Relaxed surfaces of AgPdMg3P3O12 (C2/c)

Miller indices refer to the conventional cell with roughly a = 11.9 Å, b = 12.6 Å, c = 6.4 Å, beta = 114.0°. A slab's termination, or an adsorbate's site, needn't be the most stable one. Unless it was free, the lattice is the bulk crystal's, which may come from another functional.

A (110) slab (4 Ag, 12 Mg, 48 O, 12 P and 4 Pd atoms), relaxed in r2SCAN+rVV10 with the first 36 atoms held:
80
Lattice="6.4082 0 0 2.433 8.3603 0 0 0 30.9441" pbc="T T F"
O 2.015 6.799 11.621
O 6.252 1.056 12.124
Mg 4.225 1.256 12.357
P 1.104 1.824 12.527
O 2.256 0.824 12.749
P 8.01 6.86 13.128
O 4.659 5.045 13.301
O 7.597 5.359 13.286
Mg 4.806 7.153 13.382
O 6.808 7.77 13.373
O 0.888 2.615 13.83
O 4.092 2.633 13.846
O 2.804 7.234 13.993
P 4.308 4.037 14.44
Mg 7.43 4.288 14.977
O 3.048 4.547 15.141
Ag 0.771 1.212 15.472
Ag 3.975 1.212 15.472
O 5.46 3.963 15.461
O 4.923 6.821 15.483
O 7.335 6.237 15.803
Mg 2.954 6.496 15.967
P 6.075 6.747 16.504
O 1.171 3.55 16.951
O 3.087 8.169 17.114
O 6.291 8.151 17.098
O 3.575 3.014 17.571
Mg 5.577 3.631 17.563
O 5.724 5.738 17.643
O 2.786 5.424 17.658
P 2.373 3.924 17.816
O 5.694 1.6 18.195
P 0.438 0.6 18.417
Mg 3.725 1.168 18.588
O 1.698 1.367 18.82
O 1.96 3.985 19.323
O 7.1 5.376 7.316
O 3.251 5.319 7.38
Ag 4.548 0.126 7.737
Mg 5.168 5.482 7.827
P 1.961 5.561 8.162
O 3.598 2.216 8.655
O 8.404 6.973 8.789
O 5.444 7.066 8.858
O 6.037 1.879 9.205
O 5.095 4.22 9.304
O 1.882 4.476 9.346
Mg 1.69 2.402 9.449
P 4.772 2.708 9.493
O 1.674 0.421 10.018
P 5.263 7.78 10.183
Mg 8.575 8.288 10.287
O 4.106 0.172 10.585
O 4.406 2.772 11.018
Pd 4.78 4.743 11.271
O 4.932 6.769 11.329
O 1.466 2.818 11.388
Pd 1.615 4.84 11.359
O 5.453 4.014 19.615
Pd 2.36 5.944 19.585
O 2.51 7.966 19.557
Pd 5.604 6.04 19.673
O 5.977 8.011 19.926
O 3.845 2.251 20.359
Mg 1.809 2.495 20.657
P 5.122 3.003 20.761
O 6.278 2.002 20.926
Mg 6.266 0.021 21.497
P 5.614 8.076 21.451
O 2.096 6.308 21.599
O 5.292 6.564 21.64
O 1.917 0.545 21.741
O 4.941 3.717 22.086
O 1.982 3.81 22.155
O 4.356 0.208 22.288
P 2.017 5.223 22.783
Mg 5.219 5.302 23.117
Ag 3.404 2.296 23.206
O 3.287 5.406 23.628
O 7.136 5.465 23.565

A (010) slab (4 Ag, 12 Mg, 48 O, 12 P and 4 Pd atoms), relaxed in r2SCAN+rVV10:
80
Lattice="6.4082 0 0 -1.5423 10.933 0 0 0 27.9049" pbc="T T F"
O 2.122 5.43 7.172
O -0.46 5.503 7.172
Mg 4.035 5.466 7.803
P 0.831 5.466 7.96
O 2.423 2.05 8.601
O 4.979 2.036 8.583
O -0.761 8.883 8.601
O 3.091 8.897 8.583
Mg 0.495 2.39 8.944
Mg 1.167 8.543 8.944
O 0.722 4.304 9.025
O 0.94 6.629 9.025
P 3.709 2.531 9.269
O 3.77 4.117 9.257
O 4.301 6.816 9.257
P 4.361 8.402 9.269
Pd 0.831 5.466 10.68
Ag 6.259 0.025 10.804
O 3.66 2.081 10.766
Pd 4.035 5.466 10.791
O 4.41 8.852 10.766
Ag 1.811 10.908 10.804
O 0.194 2.126 10.853
O 1.468 8.807 10.853
O 0.757 4.144 12.249
O 0.905 6.789 12.249
P 0.39 2.63 12.293
P 1.271 8.303 12.293
O 3.635 4.359 12.441
O 4.435 6.574 12.441
Mg 3.514 2.37 12.764
Mg 4.556 8.563 12.764
O 1.545 1.807 12.89
O 0.117 9.126 12.89
O 5.532 2.443 13.127
O 2.538 8.49 13.127
P 4.035 5.466 13.471
O 3.61 0.403 13.576
O 4.46 10.53 13.576
Mg 0.831 5.466 13.894
Mg 1.602 0 14.011
O 5.231 5.063 14.329
O 2.839 5.87 14.329
P 4.806 0 14.434
O 3.31 3.024 14.778
O 4.761 7.909 14.778
O 0.888 3.659 15.015
O 0.774 7.274 15.015
Mg 5.327 3.097 15.14
Mg 2.743 7.836 15.14
O 5.206 1.108 15.463
O 2.864 9.825 15.463
P 2.043 2.837 15.611
P -0.381 8.096 15.611
O 1.676 1.322 15.656
O -0.014 9.611 15.656
Pd 4.806 0 17.114
O 2.239 3.341 17.052
O 5.181 3.386 17.139
Ag 2.582 5.442 17.101
Ag 5.488 5.491 17.101
O 2.889 7.547 17.139
O -0.577 7.592 17.052
Pd 1.602 0 17.225
O 5.072 1.349 18.647
P 5.132 2.936 18.636
P 2.938 7.997 18.636
O 2.998 9.584 18.647
O 1.711 1.163 18.88
O -0.05 9.77 18.88
Mg 1.938 3.076 18.961
Mg -0.276 7.857 18.961
O 0.01 3.417 19.304
O 3.862 3.431 19.322
O 1.651 7.516 19.304
O 4.208 7.502 19.322
P 1.602 0 19.945
Mg 4.806 0 20.102
O 0.311 0.037 20.733
O 1.351 10.896 20.733

A (010) slab with CO added as an adsorbate (4 Ag, 1 C, 12 Mg, 49 O, 12 P and 4 Pd atoms), relaxed in r2SCAN+rVV10 with the first 41 atoms held:
82
Lattice="6.4082 0 0 -1.5423 10.933 0 0 0 27.9049" pbc="T T F"
O 2.122 5.429 5.922
O -0.46 5.504 5.922
Mg 4.035 5.466 6.553
P 0.831 5.466 6.71
O 4.979 2.036 7.333
O 3.091 8.897 7.333
O 2.423 2.05 7.351
O -0.761 8.883 7.351
Mg 0.495 2.39 7.694
Mg 1.167 8.543 7.694
O 0.721 4.304 7.775
O 0.94 6.629 7.775
P 3.709 2.531 8.019
O 3.77 4.117 8.007
O 4.3 6.816 8.007
P 4.361 8.402 8.019
Pd 0.831 5.466 9.43
O 3.66 2.081 9.516
Pd 4.035 5.466 9.541
O 4.41 8.852 9.516
Ag 6.259 0.025 9.555
O 0.194 2.126 9.603
O 1.468 8.807 9.603
Ag 1.811 10.908 9.555
P 0.39 2.63 11.044
O 0.757 4.144 10.999
O 0.905 6.789 10.999
P 1.271 8.303 11.044
O 3.635 4.359 11.191
O 4.435 6.574 11.191
Mg 3.514 2.37 11.514
Mg 4.556 8.563 11.514
O 1.545 1.807 11.64
O 0.117 9.126 11.64
O 5.532 2.443 11.877
O 2.538 8.49 11.877
P 4.035 5.466 12.221
O 3.61 0.403 12.326
O 4.46 10.53 12.326
Mg 0.831 5.466 12.644
Mg 1.602 0 12.761
O 5.232 5.064 13.077
O 2.839 5.871 13.079
P 3.262 10.928 13.182
O 3.313 3.027 13.534
O 4.76 7.912 13.53
O 0.894 3.666 13.77
O 0.773 7.279 13.769
Mg 5.334 3.091 13.882
Mg 2.742 7.833 13.889
O 5.207 1.1 14.213
O 2.856 9.818 14.206
O 1.679 1.33 14.41
P 2.048 2.845 14.373
P -0.382 8.102 14.364
O -0.021 9.617 14.414
O 2.243 3.345 15.816
Ag 5.51 5.481 15.848
O -0.582 7.592 15.804
O 5.197 3.372 15.869
Ag 2.592 5.439 15.85
O 2.887 7.544 15.895
Pd 3.27 10.918 15.856
Pd 1.611 0.02 15.982
O 5.117 1.32 17.371
P 5.161 2.906 17.359
P 2.935 7.996 17.389
O 3.009 9.578 17.402
O 1.741 1.192 17.638
O -0.039 9.793 17.638
Mg -0.287 7.882 17.703
Mg 1.955 3.139 17.766
O 0.018 3.401 18.038
O 3.901 3.385 18.061
O 1.643 7.521 18.058
O 4.199 7.489 18.083
P 1.623 0.029 18.698
Mg 4.828 0.008 18.847
O 0.333 0.064 19.49
C 2.135 4.857 19.489
O 1.373 10.911 19.486
O 2.359 5.512 20.372

A (010) slab with CO added as an adsorbate (4 Ag, 1 C, 12 Mg, 49 O, 12 P and 4 Pd atoms), relaxed in r2SCAN+rVV10 with the first 41 atoms held:
82
Lattice="6.4082 0 0 -1.5423 10.933 0 0 0 27.9049" pbc="T T F"
O 2.122 5.429 5.922
O -0.46 5.504 5.922
Mg 4.035 5.466 6.553
P 0.831 5.466 6.71
O 4.979 2.036 7.333
O 3.091 8.897 7.333
O 2.423 2.05 7.351
O -0.761 8.883 7.351
Mg 0.495 2.39 7.694
Mg 1.167 8.543 7.694
O 0.721 4.304 7.775
O 0.94 6.629 7.775
P 3.709 2.531 8.019
O 3.77 4.117 8.007
O 4.3 6.816 8.007
P 4.361 8.402 8.019
Pd 0.831 5.466 9.43
O 3.66 2.081 9.516
Pd 4.035 5.466 9.541
O 4.41 8.852 9.516
Ag 6.259 0.025 9.555
O 0.194 2.126 9.603
O 1.468 8.807 9.603
Ag 1.811 10.908 9.555
P 0.39 2.63 11.044
O 0.757 4.144 10.999
O 0.905 6.789 10.999
P 1.271 8.303 11.044
O 3.635 4.359 11.191
O 4.435 6.574 11.191
Mg 3.514 2.37 11.514
Mg 4.556 8.563 11.514
O 1.545 1.807 11.64
O 0.117 9.126 11.64
O 5.532 2.443 11.877
O 2.538 8.49 11.877
P 4.035 5.466 12.221
O 3.61 0.403 12.326
O 4.46 10.53 12.326
Mg 0.831 5.466 12.644
Mg 1.602 0 12.761
O 5.23 5.062 13.079
O 2.837 5.869 13.076
P 4.807 0.001 13.183
O 3.309 3.023 13.53
O 4.762 7.908 13.537
O 0.888 3.658 13.766
O 0.77 7.271 13.772
Mg 5.327 3.101 13.895
Mg 2.74 7.836 13.877
O 5.206 1.109 14.214
O 2.863 9.826 14.21
O 1.674 1.319 14.402
P 2.042 2.833 14.36
P -0.382 8.093 14.377
O -0.014 9.611 14.407
O 2.236 3.331 15.804
Ag 2.544 5.438 15.832
O -0.572 7.602 15.823
O 5.178 3.389 15.9
Ag 5.457 5.504 15.871
O 2.888 7.539 15.856
Pd 3.266 10.927 15.86
Pd 0.061 10.932 15.97
O 5.074 1.341 17.399
P 5.131 2.929 17.392
P 2.935 7.975 17.353
O 3.005 9.562 17.382
O 1.715 1.153 17.645
O -0.047 9.76 17.608
Mg 1.938 3.068 17.71
Mg -0.285 7.842 17.779
O 1.656 7.486 18.02
O 4.189 7.46 18.044
O 0.01 3.406 18.065
O 3.861 3.416 18.085
P 0.06 10.907 18.686
Mg 3.261 10.91 18.831
O 1.348 10.849 19.483
O -1.231 10.925 19.48
C -0.255 7.878 20.197
O -0.232 7.876 21.319

A (010) slab (4 Ag, 12 Mg, 48 O, 12 P and 4 Pd atoms), relaxed in HSE06+D4 with the first 41 atoms held:
80
Lattice="6.4082 0 0 -1.5423 10.933 0 0 0 27.9049" pbc="T T F"
O 2.122 5.429 5.922
O -0.46 5.504 5.922
Mg 4.035 5.466 6.553
P 0.831 5.466 6.71
O 4.979 2.036 7.333
O 3.091 8.897 7.333
O 2.423 2.05 7.351
O -0.761 8.883 7.351
Mg 0.495 2.39 7.694
Mg 1.167 8.543 7.694
O 0.721 4.304 7.775
O 0.94 6.629 7.775
P 3.709 2.531 8.019
O 3.77 4.117 8.007
O 4.3 6.816 8.007
P 4.361 8.402 8.019
Pd 0.831 5.466 9.43
O 3.66 2.081 9.516
Pd 4.035 5.466 9.541
O 4.41 8.852 9.516
Ag 6.259 0.025 9.555
O 0.194 2.126 9.603
O 1.468 8.807 9.603
Ag 1.811 10.908 9.555
P 0.39 2.63 11.044
O 0.757 4.144 10.999
O 0.905 6.789 10.999
P 1.271 8.303 11.044
O 3.635 4.359 11.191
O 4.435 6.574 11.191
Mg 3.514 2.37 11.514
Mg 4.556 8.563 11.514
O 1.545 1.807 11.64
O 0.117 9.126 11.64
O 5.532 2.443 11.877
O 2.538 8.49 11.877
P 4.035 5.466 12.221
O 3.61 0.403 12.326
O 4.46 10.53 12.326
Mg 0.831 5.466 12.644
Mg 1.602 0 12.761
O 5.229 5.062 13.071
O 2.841 5.871 13.071
P 4.806 0 13.176
O 3.306 3.018 13.524
O 4.764 7.915 13.524
O 0.887 3.652 13.753
O 0.775 7.281 13.753
Mg 5.326 3.088 13.879
Mg 2.744 7.845 13.879
O 5.2 1.104 14.205
O 2.87 9.829 14.205
O 1.678 1.325 14.404
P 2.04 2.836 14.35
P -0.378 8.097 14.35
O -0.016 9.608 14.404
Pd 4.806 0 15.834
O 2.23 3.353 15.782
Ag 2.55 5.451 15.838
Ag 5.52 5.482 15.838
O -0.568 7.58 15.782
Pd 1.602 0 15.948
O 5.181 3.388 15.872
O 2.889 7.545 15.872
O 5.075 1.337 17.348
O 2.996 9.595 17.348
P 5.136 2.919 17.356
P 2.934 8.014 17.356
O 1.715 1.153 17.583
O -0.053 9.779 17.583
Mg 1.944 3.055 17.681
Mg -0.282 7.878 17.681
O 0.014 3.39 18.024
O 3.867 3.398 18.048
O 1.648 7.543 18.024
O 4.203 7.535 18.048
P 1.602 0 18.651
Mg 4.806 0 18.81
O 0.313 0.038 19.434
O 1.349 10.895 19.434

A (010) slab with CO added as an adsorbate (4 Ag, 1 C, 12 Mg, 49 O, 12 P and 4 Pd atoms), relaxed in HSE06+D4 with the first 41 atoms held:
82
Lattice="6.4082 0 0 -1.5423 10.933 0 0 0 27.9049" pbc="T T F"
O 2.122 5.429 5.922
O -0.46 5.504 5.922
Mg 4.035 5.466 6.553
P 0.831 5.466 6.71
O 4.979 2.036 7.333
O 3.091 8.897 7.333
O 2.423 2.05 7.351
O -0.761 8.883 7.351
Mg 0.495 2.39 7.694
Mg 1.167 8.543 7.694
O 0.721 4.304 7.775
O 0.94 6.629 7.775
P 3.709 2.531 8.019
O 3.77 4.117 8.007
O 4.3 6.816 8.007
P 4.361 8.402 8.019
Pd 0.831 5.466 9.43
O 3.66 2.081 9.516
Pd 4.035 5.466 9.541
O 4.41 8.852 9.516
Ag 6.259 0.025 9.555
O 0.194 2.126 9.603
O 1.468 8.807 9.603
Ag 1.811 10.908 9.555
P 0.39 2.63 11.044
O 0.757 4.144 10.999
O 0.905 6.789 10.999
P 1.271 8.303 11.044
O 3.635 4.359 11.191
O 4.435 6.574 11.191
Mg 3.514 2.37 11.514
Mg 4.556 8.563 11.514
O 1.545 1.807 11.64
O 0.117 9.126 11.64
O 5.532 2.443 11.877
O 2.538 8.49 11.877
P 4.035 5.466 12.221
O 3.61 0.403 12.326
O 4.46 10.53 12.326
Mg 0.831 5.466 12.644
Mg 1.602 0 12.761
O 5.23 5.064 13.071
O 2.841 5.872 13.071
P 3.262 10.929 13.174
O 3.308 3.021 13.529
O 4.767 7.917 13.526
O 0.891 3.657 13.757
O 0.777 7.287 13.757
Mg 5.331 3.083 13.872
Mg 2.746 7.842 13.877
O 5.201 1.097 14.203
O 2.864 9.822 14.198
O 1.68 1.331 14.408
P 2.043 2.843 14.36
P -0.376 8.103 14.353
O -0.021 9.615 14.413
O 2.233 3.355 15.794
Ag 2.566 5.448 15.827
Ag 5.537 5.473 15.836
O -0.568 7.581 15.784
Pd 3.272 10.919 15.826
O 5.196 3.372 15.853
O 2.893 7.544 15.876
Pd 1.613 0.019 15.957
O 5.111 1.313 17.327
P 5.159 2.893 17.331
P 2.94 8.012 17.359
O 3.012 9.589 17.354
O 1.744 1.182 17.592
O -0.037 9.799 17.592
Mg 1.958 3.114 17.733
Mg -0.281 7.898 17.675
O 0.018 3.377 18.009
O 3.902 3.365 18.035
O 1.65 7.543 18.027
O 4.203 7.52 18.057
P 1.626 0.026 18.653
Mg 4.83 0.007 18.805
O 0.338 0.061 19.442
O 1.373 10.909 19.438
C 2.052 4.818 19.541
O 2.184 5.477 20.434

A (010) slab with CO added as an adsorbate (4 Ag, 1 C, 12 Mg, 49 O, 12 P and 4 Pd atoms), relaxed in HSE06+D4 with the first 41 atoms held:
82
Lattice="6.4082 0 0 -1.5423 10.933 0 0 0 27.9049" pbc="T T F"
O 2.122 5.429 5.922
O -0.46 5.504 5.922
Mg 4.035 5.466 6.553
P 0.831 5.466 6.71
O 4.979 2.036 7.333
O 3.091 8.897 7.333
O 2.423 2.05 7.351
O -0.761 8.883 7.351
Mg 0.495 2.39 7.694
Mg 1.167 8.543 7.694
O 0.721 4.304 7.775
O 0.94 6.629 7.775
P 3.709 2.531 8.019
O 3.77 4.117 8.007
O 4.3 6.816 8.007
P 4.361 8.402 8.019
Pd 0.831 5.466 9.43
O 3.66 2.081 9.516
Pd 4.035 5.466 9.541
O 4.41 8.852 9.516
Ag 6.259 0.025 9.555
O 0.194 2.126 9.603
O 1.468 8.807 9.603
Ag 1.811 10.908 9.555
P 0.39 2.63 11.044
O 0.757 4.144 10.999
O 0.905 6.789 10.999
P 1.271 8.303 11.044
O 3.635 4.359 11.191
O 4.435 6.574 11.191
Mg 3.514 2.37 11.514
Mg 4.556 8.563 11.514
O 1.545 1.807 11.64
O 0.117 9.126 11.64
O 5.532 2.443 11.877
O 2.538 8.49 11.877
P 4.035 5.466 12.221
O 3.61 0.403 12.326
O 4.46 10.53 12.326
Mg 0.831 5.466 12.644
Mg 1.602 0 12.761
O 5.228 5.062 13.073
O 2.839 5.869 13.07
P 4.807 0.004 13.174
O 3.304 3.017 13.526
O 4.767 7.915 13.533
O 0.885 3.649 13.755
O 0.773 7.278 13.762
Mg 5.323 3.094 13.883
Mg 2.744 7.847 13.874
O 5.201 1.107 14.204
O 2.869 9.832 14.202
P 2.037 2.831 14.349
O 1.677 1.32 14.401
P -0.377 8.095 14.366
O -0.014 9.608 14.406
O 2.227 3.341 15.784
Ag 2.536 5.443 15.825
O 2.893 7.538 15.844
O -0.562 7.591 15.803
Pd 3.265 10.93 15.829
O 5.182 3.389 15.882
Ag 5.501 5.493 15.856
Pd 0.063 10.929 15.946
P 2.933 7.996 17.328
O 3.001 9.579 17.336
O 5.073 1.331 17.351
P 5.134 2.913 17.363
O 1.717 1.145 17.596
O -0.049 9.767 17.57
Mg 1.94 3.048 17.681
Mg -0.287 7.862 17.746
O 0.01 3.381 18.039
O 1.655 7.514 17.994
O 4.186 7.498 18.025
O 3.865 3.391 18.058
P 0.061 10.91 18.643
Mg 3.263 10.913 18.792
O 0.314 0.001 19.434
O 1.347 10.858 19.436
C -0.249 7.758 20.198
O -0.217 7.686 21.313
